Relaxed structures from a DFT study of these cases:
- bis(acetylacetonato)dioxomolybdenum adsorbed on a full inhibitor layer of (dimethylamino)trimethylsilane (bound by SiMe3(NMe2) → SiC5H14N* + ½ H2; 2.0 per nm²) on bare Mo(110)
- the reaction MoO2(acac)2 → C10H13MoO6* + H* (by C-H scission; MoO2(acac)2 = bis(acetylacetonato)dioxomolybdenum) at a full inhibitor layer of (dimethylamino)trimethylsilane (bound by SiMe3(NMe2) → SiC5H14N* + ½ H2; 2.0 per nm²) on bare Mo(110)
- bis(acetylacetonato)dioxomolybdenum adsorbed on a full inhibitor layer of (dimethylamino)trimethylsilane (bound by SiMe3(NMe2) → SiC5H14N* + ½ H2; 2.0 per nm²), less one molecule per cell, on bare Mo(110)
- the reaction MoO2(acac)2 → C10H13MoO6* + H* (by C-H scission; MoO2(acac)2 = bis(acetylacetonato)dioxomolybdenum) at a full inhibitor layer of (dimethylamino)trimethylsilane (bound by SiMe3(NMe2) → SiC5H14N* + ½ H2; 2.0 per nm²), less one molecule per cell, on bare Mo(110)

They can include metastable forms and reference structures, such as a clean host or a free molecule. Learned potentials proposed many of the starting structures, and made any amorphous part.

A slab (C25H56Mo89N3O6Si3), relaxed in r2SCAN+rVV10 with the first 44 atoms held:
182
Lattice="12.9631 0 0 -6.1003 11.8623 0 0 0 30" pbc="T T F"
Mo 6.482 0 6
Mo 9.15 0.539 6
Mo 11.819 1.078 6
Mo 1.525 1.618 6
Mo 4.194 2.157 6
Mo 6.863 2.696 6
Mo 9.532 3.235 6
Mo -0.762 3.774 6
Mo 1.906 4.314 6
Mo 4.575 4.853 6
Mo 7.244 5.392 6
Mo -3.05 5.931 6
Mo -0.381 6.47 6
Mo 2.288 7.01 6
Mo 4.957 7.549 6
Mo 7.625 8.088 6
Mo -2.669 8.627 6
Mo 0 9.166 6
Mo 2.669 9.706 6
Mo 5.338 10.245 6
Mo -4.957 10.784 6
Mo -2.288 11.323 6
Mo 0 0 8.223
Mo 2.669 0.539 8.223
Mo 5.338 1.078 8.223
Mo 8.007 1.618 8.223
Mo 10.676 2.157 8.223
Mo 0.381 2.696 8.223
Mo 3.05 3.235 8.223
Mo 5.719 3.774 8.223
Mo 8.388 4.314 8.223
Mo -1.906 4.853 8.223
Mo 0.763 5.392 8.223
Mo 3.431 5.931 8.223
Mo 6.1 6.47 8.223
Mo 8.769 7.01 8.223
Mo -1.525 7.549 8.223
Mo 1.144 8.088 8.223
Mo 3.813 8.627 8.223
Mo 6.482 9.166 8.223
Mo -3.813 9.706 8.223
Mo -1.144 10.245 8.223
Mo 1.525 10.784 8.223
Mo 4.194 11.323 8.223
Mo 6.491 0.013 10.444
Mo 1.908 4.309 10.445
Mo 4.574 4.854 10.45
Mo 4.953 7.542 10.444
Mo 7.616 8.099 10.438
Mo -0.005 9.174 10.437
Mo 2.671 9.709 10.446
Mo 5.344 10.222 10.441
Mo 9.16 0.558 10.467
Mo 11.835 1.074 10.461
Mo 1.528 1.626 10.465
Mo 4.178 2.139 10.49
Mo 6.865 2.708 10.463
Mo 9.54 3.24 10.485
Mo -0.756 3.783 10.484
Mo 7.247 5.388 10.47
Mo 9.902 5.911 10.465
Mo -0.39 6.457 10.452
Mo 2.283 7.005 10.478
Mo -2.687 8.613 10.451
Mo -4.937 10.794 10.483
Mo -2.288 11.317 10.453
Mo 6.091 6.467 12.549
Mo -1.523 7.597 12.541
Mo -1.143 10.238 12.51
Mo 4.171 11.343 12.547
Mo 5.379 1.083 12.574
Mo 8.052 1.6 12.61
Mo 0.423 2.679 12.605
Mo 3.074 3.269 12.586
Mo 5.733 3.797 12.636
Mo 3.432 5.936 12.571
Mo 8.795 6.984 12.627
Mo 1.138 8.139 12.568
Mo 6.468 9.137 12.573
Mo -3.836 9.653 12.576
Mo 1.519 10.749 12.599
Mo 6.85 11.771 12.602
Mo 8.374 4.309 12.668
Mo -1.921 4.894 12.655
Mo 3.792 8.636 12.707
Mo 2.724 0.512 12.8
Mo 10.722 2.196 12.782
Mo 0.722 5.452 12.794
H -0.631 1.474 13.598
C 1.979 2.278 14.369
C 2.624 11.512 14.378
C 9.222 5.413 14.475
H 3.75 11.665 14.497
H 0.993 2.791 14.594
H 9.193 6.551 14.598
H 9.793 3.009 14.714
H 2.704 3.072 14.711
H 5.507 3.238 14.685
O 0.716 5.828 14.703
H 10.274 5.201 14.785
H -0.751 11.825 14.8
H 8.344 0.575 14.854
H 7.228 11.097 14.986
H 0.542 8.448 15.085
H 5.881 8.79 15.1
N 3.761 8.878 15.084
H -2.116 9.764 15.148
N -2.854 11.751 15.089
C 10.534 2.336 15.182
H 5.474 4.965 15.227
H -3.878 9.9 15.229
H 4.59 1.506 15.284
H 4.302 6.858 15.345
H 6.619 6.875 15.349
H 2.554 7.144 15.333
C 4.567 0.426 15.437
H 5.206 10.401 15.36
C 5.674 3.947 15.558
O -0.942 4.098 15.605
C 5.067 9.347 15.585
Si 2.473 10.066 15.56
C -2.939 10.365 15.555
H 12.488 0.606 15.74
Si 1.973 0.977 15.706
H 10.063 1.478 15.65
C 3.511 7.54 15.669
H 7.024 1.719 15.756
C 0.846 9.204 15.815
H 0.054 9.957 15.84
C -5.69 11.838 15.801
C -1.509 2.989 16.031
Si 8.164 5.066 16.047
N 6.983 3.789 16.1
H 4.88 3.663 16.266
C 7.159 6.628 16.269
H 4.826 0.222 16.486
O 1.862 4.181 16.52
Mo 0.514 5.198 16.46
H 7.803 7.487 16.475
C 7.202 2.442 16.568
H 5.152 9.19 16.67
H -2.889 10.319 16.651
H -5.733 11.281 16.744
H 3.513 7.579 16.766
H 0.872 8.725 16.795
H 8.221 2.302 16.924
O -1.04 6.682 16.867
H 6.436 6.528 17.083
H -3.085 8.067 17.123
C -1.239 2.491 17.337
C 2.894 10.725 17.277
H 3.808 11.323 17.295
C 2.457 1.482 17.438
H 6.508 2.194 17.386
H 3.307 2.164 17.472
H 10.172 5.316 17.493
H 11.286 1.535 17.595
C 9.224 4.786 17.557
H 2.072 11.37 17.606
H 9.461 3.736 17.721
O 1.492 6.492 17.738
H 1.62 1.984 17.923
C -1.22 7.401 17.901
H 2.699 0.583 18.017
H 2.992 9.927 18.019
C -2.587 7.992 18.087
O -0.227 4.432 18.256
C -0.705 3.237 18.368
H 8.672 5.14 18.433
H -2.547 8.965 18.577
C 1.079 7.196 18.721
H -3.181 7.324 18.717
C -0.232 7.652 18.858
H 3.053 7.804 19.267
H -0.48 8.27 19.71
H 11.867 1.687 19.824
C -0.704 2.701 19.769
C 2.117 7.523 19.753
H 0.314 2.722 20.164
H 2.321 6.622 20.338
H -1.306 3.356 20.403
H 1.795 8.316 20.426

A slab (C25H56Mo89N3O6Si3), relaxed in r2SCAN+rVV10 with the first 44 atoms held:
182
Lattice="12.9631 0 0 -6.1003 11.8623 0 0 0 30" pbc="T T F"
Mo 6.482 0 6
Mo 9.15 0.539 6
Mo 11.819 1.078 6
Mo 1.525 1.618 6
Mo 4.194 2.157 6
Mo 6.863 2.696 6
Mo 9.532 3.235 6
Mo -0.762 3.774 6
Mo 1.906 4.314 6
Mo 4.575 4.853 6
Mo 7.244 5.392 6
Mo -3.05 5.931 6
Mo -0.381 6.47 6
Mo 2.288 7.01 6
Mo 4.957 7.549 6
Mo 7.625 8.088 6
Mo -2.669 8.627 6
Mo 0 9.166 6
Mo 2.669 9.706 6
Mo 5.338 10.245 6
Mo -4.957 10.784 6
Mo -2.288 11.323 6
Mo 0 0 8.223
Mo 2.669 0.539 8.223
Mo 5.338 1.078 8.223
Mo 8.007 1.618 8.223
Mo 10.676 2.157 8.223
Mo 0.381 2.696 8.223
Mo 3.05 3.235 8.223
Mo 5.719 3.774 8.223
Mo 8.388 4.314 8.223
Mo -1.906 4.853 8.223
Mo 0.763 5.392 8.223
Mo 3.431 5.931 8.223
Mo 6.1 6.47 8.223
Mo 8.769 7.01 8.223
Mo -1.525 7.549 8.223
Mo 1.144 8.088 8.223
Mo 3.813 8.627 8.223
Mo 6.482 9.166 8.223
Mo -3.813 9.706 8.223
Mo -1.144 10.245 8.223
Mo 1.525 10.784 8.223
Mo 4.194 11.323 8.223
Mo 11.83 1.043 10.424
Mo 4.206 2.15 10.441
Mo 9.544 3.243 10.445
Mo 1.921 4.296 10.439
Mo 7.243 5.403 10.439
Mo 4.947 7.569 10.42
Mo 2.668 9.723 10.442
Mo -4.959 10.773 10.435
Mo 0.376 11.853 10.435
Mo 9.133 0.544 10.48
Mo 1.525 1.628 10.451
Mo 6.874 2.708 10.493
Mo -0.761 3.77 10.507
Mo 4.578 4.853 10.464
Mo 9.895 5.932 10.483
Mo -0.394 6.47 10.46
Mo 2.306 7.031 10.47
Mo 7.642 8.109 10.487
Mo -2.684 8.62 10.464
Mo 0.005 9.158 10.472
Mo 5.33 10.229 10.473
Mo -2.295 11.3 10.459
Mo 2.642 0.506 12.514
Mo -1.097 10.233 12.542
Mo 0.002 0.04 12.594
Mo 5.299 1.115 12.616
Mo 7.927 1.639 12.593
Mo 0.316 2.671 12.618
Mo 5.625 3.76 12.616
Mo 3.543 5.998 12.565
Mo 6.164 6.434 12.575
Mo 8.857 7.053 12.639
Mo 1.256 8.156 12.617
Mo 6.533 9.179 12.556
Mo 4.127 11.364 12.608
Mo 10.629 2.194 12.699
Mo 3.027 3.267 12.677
Mo 8.343 4.383 12.713
Mo -1.876 4.873 12.74
Mo 0.89 5.405 12.664
Mo -1.444 7.436 12.686
Mo 3.808 8.623 12.725
Mo 1.539 10.756 12.675
Mo -3.784 9.705 12.763
H 11.375 0.584 13.654
O 0.15 6.964 13.932
O 1.368 3.767 13.957
C 9.101 2.782 14.328
C 3.555 1.184 14.433
C 7.698 5.877 14.44
H 6.673 6.405 14.501
H 8.624 3.769 14.58
H 8.414 6.746 14.637
C 2.616 11.337 14.581
H 3.641 11.802 14.634
H 4.635 1.047 14.721
H 5.494 3.146 14.737
O -2.071 4.306 14.735
H 3.286 2.181 14.844
C 10.526 2.945 14.786
H -1.085 10.422 14.802
H 8.544 2.071 14.947
H 6.066 8.521 14.944
H -5.832 11.531 14.944
H 8.092 0.26 15.027
Mo -0.123 4.95 14.96
H -1.604 8.721 15.131
N 3.981 8.794 15.08
N -3.188 10.127 15.093
H 5.542 10.215 15.159
H 5.042 4.787 15.324
H 4.454 6.754 15.277
H 2.726 7.117 15.321
C -1.79 9.773 15.365
C 5.349 9.185 15.459
Si 2.645 0 15.562
H 0.572 1.305 15.563
C 3.704 7.463 15.641
H 0.71 8.54 15.557
C 0.816 0.252 15.7
C 5.378 3.803 15.651
H 7.893 9.388 15.715
H -3.741 8.212 15.755
Si 2.785 9.966 15.786
C -4.017 9.251 15.947
C 10.918 2.249 15.993
O 1.617 5.385 16.024
H 4.558 3.338 16.214
H 10.275 1.45 16.345
H 6.895 1.771 16.293
Si 7.595 5.262 16.271
O -0.994 6.241 16.341
C 1.225 9.122 16.322
O -0.077 3.491 16.368
N 6.593 3.856 16.396
H -1.543 9.927 16.423
H 5.521 9.081 16.537
C -0.979 2.617 16.749
H 3.734 7.482 16.742
H 0.56 9.923 16.658
H -5.669 11.8 16.676
H 9.95 5.647 16.78
H 9.631 3.947 16.942
C 6.924 2.598 17.023
H 5.762 6.824 17.014
H -3.849 9.458 17.015
C 9.202 4.932 17.119
H 7.345 7.561 17.242
H 1.415 8.473 17.18
H 4.452 0.238 17.305
C 3.359 0.256 17.29
C 1.663 5.532 17.292
C 6.793 6.62 17.291
H 4.451 11.16 17.264
H 3.793 5.273 17.357
C 3.526 10.597 17.402
H 7.921 2.627 17.462
C -0.583 6.513 17.521
H 3.05 1.256 17.612
H 6.203 2.35 17.815
H 2.8 11.267 17.875
C 2.917 5.07 17.971
H -3.11 11.412 18.039
C -0.728 2.057 18.115
H 2.853 3.984 18.093
C 0.635 6.091 18.054
H -2.515 7.283 18.065
H 3.723 9.786 18.111
H 0.306 1.708 18.201
H 9.056 5.058 18.196
H -1.186 8.443 18.157
H 6.793 6.287 18.333
C -1.47 7.402 18.344
H 11.554 1.239 18.352
H -0.859 2.849 18.859
H 3.041 5.52 18.956
H 0.823 6.285 19.102
H -1.344 7.212 19.41

A slab (C15H42Mo88N3Si3), relaxed in r2SCAN+rVV10 with the first 44 atoms held:
151
Lattice="12.9631 0 0 -6.1003 11.8623 0 0 0 25" pbc="T T F"
Mo 6.482 0 6
Mo 9.15 0.539 6
Mo 11.819 1.078 6
Mo 1.525 1.618 6
Mo 4.194 2.157 6
Mo 6.863 2.696 6
Mo 9.532 3.235 6
Mo -0.762 3.774 6
Mo 1.906 4.314 6
Mo 4.575 4.853 6
Mo 7.244 5.392 6
Mo -3.05 5.931 6
Mo -0.381 6.47 6
Mo 2.288 7.01 6
Mo 4.957 7.549 6
Mo 7.625 8.088 6
Mo -2.669 8.627 6
Mo 0 9.166 6
Mo 2.669 9.706 6
Mo 5.338 10.245 6
Mo -4.957 10.784 6
Mo -2.288 11.323 6
Mo 0 0 8.223
Mo 2.669 0.539 8.223
Mo 5.338 1.078 8.223
Mo 8.007 1.618 8.223
Mo 10.676 2.157 8.223
Mo 0.381 2.696 8.223
Mo 3.05 3.235 8.223
Mo 5.719 3.774 8.223
Mo 8.388 4.314 8.223
Mo -1.906 4.853 8.223
Mo 0.763 5.392 8.223
Mo 3.431 5.931 8.223
Mo 6.1 6.47 8.223
Mo 8.769 7.01 8.223
Mo -1.525 7.549 8.223
Mo 1.144 8.088 8.223
Mo 3.813 8.627 8.223
Mo 6.482 9.166 8.223
Mo -3.813 9.706 8.223
Mo -1.144 10.245 8.223
Mo 1.525 10.784 8.223
Mo 4.194 11.323 8.223
Mo 1.52 1.629 10.445
Mo 4.191 2.155 10.447
Mo 9.546 3.217 10.435
Mo 4.95 7.548 10.446
Mo 0.379 11.86 10.443
Mo 9.137 0.528 10.478
Mo 11.82 1.062 10.454
Mo 6.875 2.693 10.478
Mo -0.762 3.781 10.461
Mo 1.904 4.326 10.452
Mo 4.571 4.848 10.469
Mo 7.252 5.391 10.458
Mo 9.905 5.924 10.473
Mo -0.384 6.472 10.45
Mo 2.3 7.018 10.472
Mo 7.639 8.105 10.483
Mo -2.674 8.631 10.455
Mo 0.011 9.176 10.461
Mo 2.672 9.714 10.473
Mo 5.334 10.23 10.477
Mo -4.967 10.773 10.45
Mo -2.292 11.307 10.46
Mo 2.632 0.528 12.531
Mo 12.93 0.03 12.604
Mo 5.316 1.104 12.62
Mo 7.981 1.671 12.586
Mo 10.655 2.208 12.579
Mo 0.357 2.709 12.56
Mo 5.698 3.754 12.586
Mo -1.903 4.866 12.596
Mo 0.788 5.384 12.604
Mo 3.451 5.879 12.6
Mo 6.142 6.41 12.587
Mo 8.838 7.076 12.623
Mo -1.512 7.527 12.587
Mo 1.154 8.069 12.57
Mo 6.501 9.195 12.579
Mo -1.106 10.238 12.551
Mo 4.158 11.381 12.626
Mo 3.067 3.19 12.658
Mo 8.373 4.375 12.677
Mo 3.829 8.568 12.684
Mo 1.57 10.74 12.683
Mo -3.826 9.754 12.78
C 3.541 1.366 14.386
C 7.832 5.852 14.359
H 6.754 6.182 14.563
H 8.427 6.808 14.589
C 2.734 11.122 14.6
H 4.628 1.233 14.672
H 3.821 11.447 14.69
H 3.284 2.394 14.77
H -1.243 10.392 14.94
H 7.42 1.938 15.041
H 6.049 8.299 15.007
H 8.333 0.099 15.094
N 3.948 8.494 15.097
N -3.366 10.332 15.13
H 0.108 0.248 15.191
H 4.502 6.461 15.211
H 0.671 8.232 15.16
H -1.946 8.766 15.205
H 5.468 9.963 15.241
H 5.459 3.53 15.254
H 2.758 6.752 15.31
C 5.296 8.92 15.518
C -2.027 9.823 15.474
Si 2.619 0.241 15.577
H 10.413 3.977 15.645
C 3.734 7.13 15.621
H -4.25 8.514 15.718
Si 2.711 9.655 15.729
H 7.615 9.9 15.714
H 0.727 1.788 15.763
C 0.834 0.704 15.875
C -4.339 9.576 15.949
H 8.873 2.25 16.035
C 7.783 2.279 16.039
Si 8.189 5.044 16.046
H -2.41 5.682 16.032
C 1.108 8.752 16.022
N 7.29 3.594 16.343
C 5.847 3.661 16.288
C 10.012 4.764 16.287
H 0.377 9.492 16.355
H -1.821 9.929 16.548
H 5.44 8.803 16.601
H 5.483 4.623 16.654
H 3.8 7.106 16.72
H 7.413 1.545 16.771
H 1.229 8.025 16.83
H 0.54 0.438 16.896
H 5.398 2.87 16.9
H -4.152 9.717 17.024
H 4.553 0.34 17.184
C 3.467 0.427 17.25
H 6.597 6.652 17.153
H 10.23 4.517 17.33
C 7.597 6.26 17.355
H 8.272 7.115 17.43
H 4.143 10.826 17.433
C 3.251 10.195 17.451
H 3.243 1.433 17.619
H 2.447 10.786 17.899
H -2.989 11.583 18.005
H 3.443 9.352 18.122
H 7.574 5.768 18.331

A slab (C25H56Mo89N3O6Si3, net moment 0.9 μB), relaxed in r2SCAN+rVV10 with the first 44 atoms held:
182
Lattice="12.9631 0 0 -6.1003 11.8623 0 0 0 30" pbc="T T F"
Mo 6.482 0 6
Mo 9.15 0.539 6
Mo 11.819 1.078 6
Mo 1.525 1.618 6
Mo 4.194 2.157 6
Mo 6.863 2.696 6
Mo 9.532 3.235 6
Mo -0.762 3.774 6
Mo 1.906 4.314 6
Mo 4.575 4.853 6
Mo 7.244 5.392 6
Mo -3.05 5.931 6
Mo -0.381 6.47 6
Mo 2.288 7.01 6
Mo 4.957 7.549 6
Mo 7.625 8.088 6
Mo -2.669 8.627 6
Mo 0 9.166 6
Mo 2.669 9.706 6
Mo 5.338 10.245 6
Mo -4.957 10.784 6
Mo -2.288 11.323 6
Mo 0 0 8.223
Mo 2.669 0.539 8.223
Mo 5.338 1.078 8.223
Mo 8.007 1.618 8.223
Mo 10.676 2.157 8.223
Mo 0.381 2.696 8.223
Mo 3.05 3.235 8.223
Mo 5.719 3.774 8.223
Mo 8.388 4.314 8.223
Mo -1.906 4.853 8.223
Mo 0.763 5.392 8.223
Mo 3.431 5.931 8.223
Mo 6.1 6.47 8.223
Mo 8.769 7.01 8.223
Mo -1.525 7.549 8.223
Mo 1.144 8.088 8.223
Mo 3.813 8.627 8.223
Mo 6.482 9.166 8.223
Mo -3.813 9.706 8.223
Mo -1.144 10.245 8.223
Mo 1.525 10.784 8.223
Mo 4.194 11.323 8.223
Mo 11.822 1.037 10.411
Mo 4.21 2.154 10.444
Mo 9.544 3.242 10.44
Mo 1.918 4.3 10.445
Mo 7.239 5.404 10.439
Mo 4.943 7.566 10.421
Mo 2.668 9.721 10.445
Mo -4.959 10.772 10.435
Mo 0.382 11.859 10.442
Mo 9.135 0.546 10.48
Mo 1.53 1.627 10.452
Mo 6.878 2.711 10.499
Mo -0.756 3.771 10.49
Mo 4.574 4.853 10.47
Mo 9.897 5.933 10.483
Mo -0.395 6.475 10.456
Mo 2.298 7.024 10.481
Mo 7.642 8.106 10.49
Mo -2.684 8.625 10.454
Mo 0.006 9.161 10.47
Mo 5.33 10.226 10.472
Mo -2.291 11.304 10.46
Mo 2.653 0.504 12.517
Mo -1.1 10.237 12.54
Mo 0.006 0.026 12.589
Mo 5.301 1.124 12.621
Mo 7.949 1.655 12.608
Mo 0.331 2.636 12.576
Mo 5.622 3.761 12.62
Mo 3.526 5.996 12.574
Mo 6.159 6.436 12.576
Mo 8.865 7.061 12.641
Mo 1.242 8.158 12.621
Mo 6.528 9.177 12.558
Mo 4.132 11.37 12.605
Mo 10.655 2.21 12.687
Mo 3.019 3.262 12.694
Mo 8.352 4.385 12.711
Mo -1.886 4.856 12.688
Mo 0.859 5.389 12.715
Mo -1.456 7.463 12.669
Mo 3.803 8.63 12.722
Mo 1.54 10.765 12.668
Mo -3.781 9.708 12.764
H 11.382 0.595 13.647
O 0.122 6.98 13.946
O 1.325 3.74 13.959
C 9.183 2.831 14.336
C 3.56 1.207 14.43
C 7.706 5.886 14.429
H 6.675 6.405 14.496
H 8.711 3.823 14.579
H 8.414 6.765 14.625
C 2.614 11.376 14.563
H 3.648 11.825 14.616
H 4.64 1.069 14.719
O -1.976 4.376 14.732
H 3.294 2.204 14.846
C 10.619 3.015 14.777
H 5.51 3.166 14.773
H -1.09 10.431 14.809
H 8.106 0.311 15.011
H 8.644 2.128 14.976
H 6.05 8.515 14.956
H -5.833 11.572 14.957
Mo -0.024 5.038 15.079
H -1.617 8.733 15.142
N 3.969 8.821 15.08
N -3.195 10.147 15.097
H 5.551 10.218 15.156
H 4.403 6.769 15.265
H 2.685 7.169 15.322
H 5.046 4.785 15.401
C -1.798 9.786 15.374
C 5.341 9.193 15.463
Si 2.65 0.023 15.563
H 0.586 1.342 15.576
C 3.671 7.493 15.638
H 0.701 8.599 15.567
C 0.823 0.286 15.711
C 5.408 3.801 15.701
H 7.881 9.424 15.722
H -3.763 8.238 15.761
Si 2.784 10.011 15.778
C 11.005 2.308 15.98
C -4.03 9.279 15.953
O 1.721 5.383 16.135
H 10.374 1.482 16.288
H 6.978 1.785 16.297
H 4.614 3.314 16.283
Si 7.62 5.285 16.265
C 1.223 9.178 16.329
N 6.644 3.865 16.415
O -0.905 6.323 16.445
H -1.553 9.942 16.432
O -0.031 3.577 16.481
H 5.506 9.094 16.543
H 3.707 7.505 16.739
H 0.563 9.982 16.669
H -5.657 11.837 16.69
C -0.932 2.675 16.791
H 9.965 5.752 16.771
H 9.707 4.038 16.918
C 7.011 2.611 17.028
H 5.759 6.824 16.982
H -3.859 9.485 17.02
C 9.244 5.006 17.102
H 7.328 7.587 17.222
H 1.417 8.528 17.185
H 4.467 11.223 17.212
C 3.377 0.28 17.286
H 4.47 0.275 17.29
C 6.791 6.637 17.271
H 8.018 2.655 17.442
C 1.758 5.557 17.401
C 3.538 10.672 17.375
H 3.886 5.297 17.505
H 3.058 1.275 17.615
C -0.484 6.579 17.625
H 6.314 2.349 17.837
H 2.822 11.363 17.833
H -3.076 11.429 18.035
C -0.728 2.074 18.148
C 2.997 5.074 18.093
H 3.737 9.882 18.106
H 2.932 3.983 18.174
H 9.096 5.117 18.182
C 0.737 6.147 18.151
H -2.415 7.304 18.21
H -1.123 8.506 18.242
H 11.547 1.25 18.337
H 0.302 1.722 18.256
H 6.787 6.309 18.314
C -1.367 7.461 18.459
H -0.882 2.844 18.91
H 3.1 5.488 19.095
H 0.927 6.339 19.198
H -1.207 7.297 19.524

A slab (C25H56Mo89N3O6Si3), relaxed in r2SCAN+rVV10 with the first 44 atoms held:
182
Lattice="12.9631 0 0 -6.1003 11.8623 0 0 0 30" pbc="T T F"
Mo 6.482 0 6
Mo 9.15 0.539 6
Mo 11.819 1.078 6
Mo 1.525 1.618 6
Mo 4.194 2.157 6
Mo 6.863 2.696 6
Mo 9.532 3.235 6
Mo -0.762 3.774 6
Mo 1.906 4.314 6
Mo 4.575 4.853 6
Mo 7.244 5.392 6
Mo -3.05 5.931 6
Mo -0.381 6.47 6
Mo 2.288 7.01 6
Mo 4.957 7.549 6
Mo 7.625 8.088 6
Mo -2.669 8.627 6
Mo 0 9.166 6
Mo 2.669 9.706 6
Mo 5.338 10.245 6
Mo -4.957 10.784 6
Mo -2.288 11.323 6
Mo 0 0 8.223
Mo 2.669 0.539 8.223
Mo 5.338 1.078 8.223
Mo 8.007 1.618 8.223
Mo 10.676 2.157 8.223
Mo 0.381 2.696 8.223
Mo 3.05 3.235 8.223
Mo 5.719 3.774 8.223
Mo 8.388 4.314 8.223
Mo -1.906 4.853 8.223
Mo 0.763 5.392 8.223
Mo 3.431 5.931 8.223
Mo 6.1 6.47 8.223
Mo 8.769 7.01 8.223
Mo -1.525 7.549 8.223
Mo 1.144 8.088 8.223
Mo 3.813 8.627 8.223
Mo 6.482 9.166 8.223
Mo -3.813 9.706 8.223
Mo -1.144 10.245 8.223
Mo 1.525 10.784 8.223
Mo 4.194 11.323 8.223
Mo 6.503 0.016 10.45
Mo 4.197 2.167 10.45
Mo 6.863 2.693 10.438
Mo -0.759 3.783 10.442
Mo 4.567 4.848 10.441
Mo 7.25 5.401 10.442
Mo 4.942 7.52 10.444
Mo 7.617 8.101 10.434
Mo -2.645 8.594 10.439
Mo -4.985 10.836 10.425
Mo -2.251 11.324 10.427
Mo 9.158 0.529 10.468
Mo 11.829 1.105 10.462
Mo 1.527 1.624 10.472
Mo 9.53 3.216 10.462
Mo 1.892 4.326 10.467
Mo -3.033 5.936 10.49
Mo -0.385 6.463 10.492
Mo 2.299 7.028 10.502
Mo 0.003 9.149 10.483
Mo 2.669 9.698 10.463
Mo 5.326 10.231 10.5
Mo -3.837 9.732 12.444
Mo 6.108 6.485 12.512
Mo 5.436 1.188 12.556
Mo 10.742 2.1 12.56
Mo 0.441 2.65 12.621
Mo 3.105 3.282 12.579
Mo 5.738 3.804 12.607
Mo 8.366 4.278 12.554
Mo -1.941 4.859 12.629
Mo 0.695 5.396 12.596
Mo 3.408 5.9 12.64
Mo 1.073 8.067 12.629
Mo 6.482 9.094 12.606
Mo 1.518 10.801 12.581
Mo 4.299 11.34 12.585
Mo 2.786 0.633 12.657
Mo 8.801 6.979 12.713
Mo -1.129 10.316 12.65
Mo 8.051 1.688 12.785
Mo -1.605 7.618 12.839
Mo 3.822 8.614 12.801
Mo -5.993 11.813 12.784
O -2.732 10.804 13.849
O 7.693 10.058 13.929
C 3.138 10.336 14.278
C 1.237 1.096 14.449
H 2.345 1.439 14.445
C 9.186 5.026 14.463
H 2.231 11.002 14.473
H 3.988 10.975 14.645
H 0.763 2.1 14.684
H 4.179 5.718 14.688
Mo -3.25 9.003 14.687
H 10.261 4.894 14.764
H 8.927 6.059 14.815
H 0.802 7.711 14.811
H 2.456 6.245 14.99
H 5.705 3.883 15.056
H 5.987 7.338 15.127
N 3.91 7.78 15.081
N 8.386 2.136 15.161
H 10.5 2.39 15.174
O -1.789 7.679 15.209
H 0.421 9.432 15.155
H 9.95 0.716 15.3
H -0.303 5.62 15.308
C 3.503 6.388 15.275
H 4.113 0.508 15.441
H 6.378 1.581 15.547
C 1.037 8.582 15.463
H 5.584 9.005 15.489
C 9.736 1.731 15.615
Si 8.203 3.896 15.615
C 5.257 7.977 15.642
Si 2.799 9.069 15.616
H 7.545 0.281 15.773
C 6.389 4.293 15.815
H 6.259 5.376 15.825
C 7.377 1.348 15.915
O 8.599 8.171 16.146
H 5.792 11.587 16.07
Si 1.293 0.38 16.211
C -1.73 6.888 16.249
C -0.608 5.918 16.32
H 3.581 6.067 16.319
C -2.086 11.859 16.399
H 0.687 8.29 16.465
H 6.813 10.21 16.493
H -1.286 11.115 16.481
N -3.392 11.189 16.518
H 9.832 1.78 16.705
H 5.266 7.749 16.716
C 6.641 11.27 16.681
H 6.037 3.91 16.78
H 0.261 6.359 16.827
H -0.899 5.03 16.882
H 7.43 1.553 16.992
H 2.25 2.553 17
H 4.16 0.732 17.205
H 0.511 2.488 17.245
C 9.023 7.513 17.181
C 1.431 1.898 17.311
C -2.692 6.916 17.261
C 3.186 9.738 17.304
C 8.87 3.981 17.374
H 9.959 4.006 17.43
H 4.159 10.227 17.367
H 2.41 10.464 17.57
H 6.381 11.408 17.734
O 2.053 6.819 17.806
H 8.497 4.884 17.852
H 7.194 6.714 17.936
C -3.447 10.596 17.866
H 8.518 3.138 17.975
H 3.118 8.928 18.032
H -2.621 9.889 17.983
H -4.389 10.076 18.014
H -2.468 6.335 18.145
O -0.223 8.737 18.168
C 8.015 7.352 18.277
H 1.581 1.644 18.363
H 7.57 8.317 18.529
H -3.343 11.358 18.653
C 1.688 6.522 18.972
H 2.452 4.525 19.076
H 8.452 6.913 19.172
C -0.235 8.148 19.271
C 2.495 5.44 19.674
H 3.544 5.748 19.71
C 0.608 7.085 19.683
H -2.273 8.404 19.877
C -1.277 8.616 20.279
H -1.205 9.701 20.388
H 2.152 5.223 20.685
H 0.444 6.706 20.684
H -1.183 8.146 21.257
